Relaxed crystal structures

TiSi (P213), relaxed in PBE:
{"group": "P2_13", "cell": {"a": 4.975}, "sites": [["Ti", "4a", 0.1069, 0.1069, 0.1069], ["Si", "4a", 0.4065, 0.4065, 0.4065]]}
